Relaxed surfaces of HfTiRu2 (P4/mmm)

Miller indices refer to the conventional cell with roughly a = 4.5 Å, c = 3.1 Å. A slab's termination, or an adsorbate's site, needn't be the most stable one. Unless it was free, the lattice is the bulk crystal's, which may come from another functional.

A (111) slab (4 Hf, 8 Ru and 4 Ti atoms), relaxed in RPBE:
16
Lattice="5.5273 0 0 1.8496 5.2087 0 0 0 21.7728" pbc="T T F"
Hf 7.374 5.207 7.423
Ti 3.671 2.592 7.619
Ru 2.747 0.051 7.653
Ru 0.967 2.572 7.653
Ti 1.814 1.281 9.7
Ru 4.614 1.297 9.746
Ru 2.767 3.914 9.746
Hf 5.55 3.919 9.757
Hf 3.655 2.581 12.015
Ru 6.439 2.586 12.027
Ru 4.591 5.202 12.027
Ti 0.014 0.01 12.073
Ru 4.608 1.24 14.119
Ru 2.711 3.928 14.119
Ti 5.534 3.908 14.154
Hf 1.831 1.293 14.349

A (111) slab with CO added as an adsorbate (1 C, 4 Hf, 1 O, 8 Ru and 4 Ti atoms), relaxed in RPBE with the first 8 atoms held:
18
Lattice="5.5273 0 0 1.8496 5.2087 0 0 0 21.7728" pbc="T T F"
Hf 7.374 5.207 6.173
Ru 2.747 0.051 6.403
Ru 0.967 2.572 6.403
Ti 3.671 2.592 6.369
Ti 1.814 1.281 8.45
Ru 4.614 1.297 8.496
Ru 2.767 3.914 8.496
Hf 5.55 3.919 8.507
Ti 5.527 0.041 10.785
Ru 0.944 2.629 10.816
Hf 3.664 2.564 10.753
Ru 4.543 5.181 10.806
Ru 4.635 1.187 12.821
Ti 5.57 3.891 12.929
Ru 2.773 3.862 13.05
Hf 1.84 1.254 13.141
C 2.921 3.736 14.929
O 2.999 3.666 16.098
